Relaxed structures: V3Ru2

Films of V3Ru2 with (110) faces were cut to different thicknesses. Each has the bulk's composition, and bare surfaces. The in-plane lattice was held at the bulk's, and all atoms relaxed.

V3Ru2 (P4/mmm), relaxed in r2SCAN+rVV10:
{"group": "P4/mmm", "cell": {"a": 2.967, "c": 14.939}, "sites": [["Ru", "2h", 0.5, 0.5, 0.0994], ["Ru", "2h", 0.5, 0.5, 0.3002], ["V", "1a", 0, 0, 0], ["V", "1d", 0.5, 0.5, 0.5], ["V", "2g", 0, 0, 0.2019], ["V", "2g", 0, 0, 0.4042]]}

The (110) surface of V3Ru2 (P4/mmm), 4.2 Å film, relaxed in r2SCAN:
20
Lattice="14.9758 0 0 0 4.2067 0 0 0 15.0906" pbc="T T F"
V 0 2.103 6.502
V 2.985 2.103 6.509
V 11.991 2.103 6.509
Ru 1.468 0 6.623
Ru 4.454 0 6.626
V 7.488 0 6.61
Ru 10.522 0 6.626
Ru 13.508 0 6.623
V 5.988 2.103 6.567
V 8.988 2.103 6.567
V 5.988 0 8.524
V 8.988 0 8.524
Ru 1.468 2.103 8.468
Ru 4.454 2.103 8.465
V 7.488 2.103 8.481
Ru 10.522 2.103 8.465
Ru 13.508 2.103 8.468
V 0 0 8.589
V 2.985 0 8.581
V 11.991 0 8.581

The (110) surface of V3Ru2 (P4/mmm), 4.2 Å film, relaxed in PBEsol:
20
Lattice="14.9046 0 0 0 4.1807 0 0 0 15.0906" pbc="T T F"
V 0 2.09 6.495
V 2.967 2.09 6.513
V 11.937 2.09 6.513
Ru 1.457 0 6.623
Ru 4.432 0 6.63
V 7.452 0 6.624
Ru 10.473 0 6.63
Ru 13.447 0 6.623
V 5.961 2.09 6.579
V 8.944 2.09 6.579
V 5.961 0 8.512
V 8.944 0 8.512
Ru 1.457 2.09 8.467
Ru 4.432 2.09 8.46
V 7.452 2.09 8.466
Ru 10.473 2.09 8.46
Ru 13.447 2.09 8.467
V 0 0 8.596
V 2.967 0 8.578
V 11.937 0 8.578

The (110) surface of V3Ru2 (P4/mmm), 4.2 Å film, relaxed in r2SCAN+rVV10:
20
Lattice="14.9365 0 0 0 4.1964 0 0 0 15.0906" pbc="T T F"
V 0 2.098 6.492
V 2.974 2.098 6.5
V 11.963 2.098 6.5
Ru 1.466 0 6.626
Ru 4.443 0 6.627
V 7.468 0 6.605
Ru 10.494 0 6.627
Ru 13.471 0 6.626
V 5.969 2.098 6.563
V 8.967 2.098 6.563
V 5.969 0 8.527
V 8.967 0 8.527
Ru 1.466 2.098 8.465
Ru 4.443 2.098 8.464
V 7.468 2.098 8.486
Ru 10.494 2.098 8.464
Ru 13.471 2.098 8.465
V 0 0 8.598
V 2.974 0 8.591
V 11.963 0 8.591

The (110) surface of V3Ru2 (P4/mmm), 6.3 Å film, relaxed in r2SCAN:
30
Lattice="14.9758 0 0 0 4.2067 0 0 0 17.1811" pbc="T T F"
V 0 2.103 6.401
V 2.992 2.103 6.42
V 11.984 2.103 6.42
V 7.488 0 6.491
V 5.975 2.103 6.541
V 9 2.103 6.541
Ru 1.494 0 6.628
Ru 4.5 0 6.625
Ru 10.476 0 6.625
Ru 13.482 0 6.628
V 0 0 8.591
V 2.989 0 8.591
V 6.033 0 8.591
V 8.942 0 8.591
V 11.986 0 8.591
Ru 1.464 2.103 8.591
Ru 4.429 2.103 8.591
V 7.488 2.103 8.591
Ru 10.547 2.103 8.591
Ru 13.511 2.103 8.591
Ru 1.494 0 10.553
Ru 4.5 0 10.557
Ru 10.476 0 10.557
Ru 13.482 0 10.553
V 5.975 2.103 10.64
V 9 2.103 10.64
V 7.488 0 10.69
V 0 2.103 10.78
V 2.992 2.103 10.761
V 11.984 2.103 10.761

The (110) surface of V3Ru2 (P4/mmm), 6.3 Å film, relaxed in PBEsol:
30
Lattice="14.9046 0 0 0 4.1807 0 0 0 17.1811" pbc="T T F"
V 0 2.09 6.423
V 2.97 2.09 6.444
V 11.934 2.09 6.444
V 7.452 0 6.504
Ru 1.487 0 6.627
Ru 4.481 0 6.631
Ru 10.424 0 6.631
Ru 13.417 0 6.627
V 5.952 2.09 6.567
V 8.952 2.09 6.567
V 0 0 8.591
V 2.976 0 8.591
V 6.012 0 8.591
V 8.893 0 8.591
V 11.929 0 8.591
Ru 1.461 2.09 8.591
Ru 4.416 2.09 8.591
V 7.452 2.09 8.591
Ru 10.488 2.09 8.591
Ru 13.443 2.09 8.591
Ru 1.487 0 10.555
Ru 4.481 0 10.55
Ru 10.424 0 10.55
Ru 13.417 0 10.555
V 5.952 2.09 10.614
V 8.952 2.09 10.614
V 7.452 0 10.677
V 2.97 2.09 10.737
V 11.934 2.09 10.737
V 0 2.09 10.758

The (110) surface of V3Ru2 (P4/mmm), 6.3 Å film, relaxed in r2SCAN+rVV10:
30
Lattice="14.9365 0 0 0 4.1964 0 0 0 17.1811" pbc="T T F"
V 0 2.098 6.4
V 2.985 2.098 6.418
V 11.952 2.098 6.418
V 7.468 0 6.489
V 5.96 2.098 6.541
V 8.977 2.098 6.541
Ru 1.49 0 6.631
Ru 4.489 0 6.626
Ru 10.447 0 6.626
Ru 13.446 0 6.631
V 0 0 8.591
V 2.981 0 8.591
V 6.017 0 8.591
V 8.92 0 8.591
V 11.955 0 8.591
Ru 1.461 2.098 8.591
Ru 4.416 2.098 8.591
V 7.468 2.098 8.591
Ru 10.52 2.098 8.591
Ru 13.476 2.098 8.591
Ru 1.49 0 10.55
Ru 4.489 0 10.555
Ru 10.447 0 10.555
Ru 13.446 0 10.55
V 5.96 2.098 10.64
V 8.977 2.098 10.64
V 7.468 0 10.692
V 0 2.098 10.781
V 2.985 2.098 10.763
V 11.952 2.098 10.763

The (110) surface of V3Ru2 (P4/mmm), 8.4 Å film, relaxed in r2SCAN:
40
Lattice="14.9758 0 0 0 4.2067 0 0 0 19.2717" pbc="T T F"
V 0 2.103 6.392
V 2.973 2.103 6.407
V 12.003 2.103 6.407
V 7.488 0 6.514
V 5.98 2.103 6.538
V 8.995 2.103 6.538
Ru 1.486 0 6.613
Ru 4.471 0 6.616
Ru 10.505 0 6.616
Ru 13.49 0 6.613
V 0 0 8.536
V 3.013 0 8.53
V 11.963 0 8.53
V 6.032 0 8.556
V 8.944 0 8.556
Ru 1.478 2.103 8.581
Ru 4.457 2.103 8.597
V 7.488 2.103 8.563
Ru 10.518 2.103 8.597
Ru 13.497 2.103 8.581
Ru 1.478 0 10.691
Ru 4.457 0 10.674
V 7.488 0 10.708
Ru 10.518 0 10.674
Ru 13.497 0 10.691
V 0 2.103 10.736
V 3.013 2.103 10.742
V 6.032 2.103 10.716
V 8.944 2.103 10.716
V 11.963 2.103 10.742
V 5.98 0 12.734
V 8.995 0 12.734
Ru 1.486 2.103 12.658
Ru 4.471 2.103 12.655
Ru 10.505 2.103 12.655
Ru 13.49 2.103 12.658
V 7.488 2.103 12.758
V 0 0 12.88
V 2.973 0 12.865
V 12.003 0 12.865

The (110) surface of V3Ru2 (P4/mmm), 8.4 Å film, relaxed in PBEsol:
40
Lattice="14.9046 0 0 0 4.1807 0 0 0 19.2717" pbc="T T F"
V 0 2.09 6.424
V 2.955 2.09 6.436
V 11.949 2.09 6.436
V 7.452 0 6.533
Ru 1.482 0 6.62
Ru 4.457 0 6.63
Ru 10.448 0 6.63
Ru 13.423 0 6.62
V 5.952 2.09 6.568
V 8.953 2.09 6.568
V 0 0 8.549
V 2.995 0 8.541
V 11.909 0 8.541
V 6.012 0 8.567
V 8.893 0 8.567
Ru 1.474 2.09 8.585
Ru 4.443 2.09 8.605
V 7.452 2.09 8.575
Ru 10.461 2.09 8.605
Ru 13.43 2.09 8.585
Ru 1.474 0 10.687
Ru 4.443 0 10.667
V 7.452 0 10.697
Ru 10.461 0 10.667
Ru 13.43 0 10.687
V 0 2.09 10.722
V 2.995 2.09 10.731
V 6.012 2.09 10.705
V 8.893 2.09 10.705
V 11.909 2.09 10.731
Ru 4.457 2.09 12.642
Ru 10.448 2.09 12.642
V 5.952 0 12.703
V 8.953 0 12.703
Ru 1.482 2.09 12.652
V 7.452 2.09 12.739
Ru 13.423 2.09 12.652
V 0 0 12.848
V 2.955 0 12.835
V 11.949 0 12.835

The (110) surface of V3Ru2 (P4/mmm), 8.4 Å film, relaxed in r2SCAN+rVV10:
40
Lattice="14.9365 0 0 0 4.1964 0 0 0 19.2717" pbc="T T F"
V 0 2.098 6.393
V 2.966 2.098 6.407
V 11.97 2.098 6.407
V 7.468 0 6.516
V 5.964 2.098 6.539
V 8.972 2.098 6.539
Ru 1.483 0 6.618
Ru 4.461 0 6.622
Ru 10.475 0 6.622
Ru 13.454 0 6.618
V 0 0 8.541
V 3.002 0 8.535
V 11.934 0 8.535
V 6.016 0 8.561
V 8.92 0 8.561
Ru 1.475 2.098 8.584
Ru 4.446 2.098 8.6
V 7.468 2.098 8.566
Ru 10.49 2.098 8.6
Ru 13.461 2.098 8.584
Ru 1.475 0 10.688
Ru 4.446 0 10.671
V 7.468 0 10.706
Ru 10.49 0 10.671
Ru 13.461 0 10.688
V 0 2.098 10.731
V 3.002 2.098 10.737
V 6.016 2.098 10.711
V 8.92 2.098 10.711
V 11.934 2.098 10.737
Ru 4.461 2.098 12.65
Ru 10.475 2.098 12.65
V 5.964 0 12.733
V 8.972 0 12.733
Ru 1.483 2.098 12.654
Ru 13.454 2.098 12.654
V 7.468 2.098 12.756
V 0 0 12.879
V 2.966 0 12.865
V 11.97 0 12.865
